Relaxed crystal structures

HfTaN (P4/nmm), relaxed in r2SCAN:
{"group": "P4/nmm", "origin": 2, "cell": {"a": 3.303, "c": 7.74}, "sites": [["Hf", "2c", 0.25, 0.25, 0.1488], ["Ta", "2c", 0.25, 0.25, 0.5876], ["N", "2c", 0.25, 0.25, 0.8664]]}

Hf2TaVN2 (P4mm), relaxed in r2SCAN:
{"group": "P4mm", "cell": {"a": 3.245, "c": 7.524}, "sites": [["Hf", "1a", 0, 0, 0.153], ["Ta", "1a", 0, 0, 0.5671], ["N", "1a", 0, 0, 0.8589], ["Hf", "1b", 0.5, 0.5, 0.8422], ["V", "1b", 0.5, 0.5, 0.4079], ["N", "1b", 0.5, 0.5, 0.137]]}

HfTaN (P4/nmm), relaxed in PBEsol:
{"group": "P4/nmm", "origin": 2, "cell": {"a": 3.273, "c": 7.757}, "sites": [["Hf", "2c", 0.25, 0.25, 0.1434], ["Ta", "2c", 0.25, 0.25, 0.5899], ["N", "2c", 0.25, 0.25, 0.8633]]}

ZrTaN (P4/nmm), relaxed in r2SCAN:
{"group": "P4/nmm", "origin": 2, "cell": {"a": 3.34, "c": 7.779}, "sites": [["Zr", "2c", 0.25, 0.25, 0.1442], ["Ta", "2c", 0.25, 0.25, 0.5878], ["N", "2c", 0.25, 0.25, 0.859]]}

ZrTaN (P4/nmm), relaxed in PBEsol:
{"group": "P4/nmm", "origin": 2, "cell": {"a": 3.302, "c": 7.796}, "sites": [["Zr", "2c", 0.25, 0.25, 0.141], ["Ta", "2c", 0.25, 0.25, 0.5898], ["N", "2c", 0.25, 0.25, 0.8583]]}

Ti4TaN4 (I4/m), relaxed in r2SCAN:
{"group": "I4/m", "cell": {"a": 6.682, "c": 4.283}, "sites": [["Ti", "8h", 0.194, 0.3994, 0], ["Ta", "2a", 0, 0, 0], ["N", "8h", 0.1011, 0.6972, 0]]}

CaTaN2 (R-3m), relaxed in r2SCAN:
{"group": "R-3m", "cell": {"a": 3.163, "c": 16.639}, "sites": [["Ca", "3a", 0, 0, 0], ["Ta", "3b", 0, 0, 0.5], ["N", "6c", 0, 0, 0.2375]]}

Sc3TaN4 (Cmmm), relaxed in r2SCAN:
{"group": "Cmmm", "cell": {"a": 6.318, "b": 8.891, "c": 3.138}, "sites": [["Sc", "2a", 0, 0, 0], ["Sc", "4f", 0.25, 0.25, 0.5], ["Ta", "2b", 0.5, 0, 0], ["N", "4h", 0.2576, 0, 0.5], ["N", "4i", 0, 0.2563, 0]]}

Sc3TaN4 (Pm-3m), relaxed in r2SCAN:
{"group": "Pm-3m", "cell": {"a": 4.443}, "sites": [["Ta", "1a", 0, 0, 0], ["Sc", "3c", 0, 0.5, 0.5], ["N", "1b", 0.5, 0.5, 0.5], ["N", "3d", 0.5, 0, 0]]}
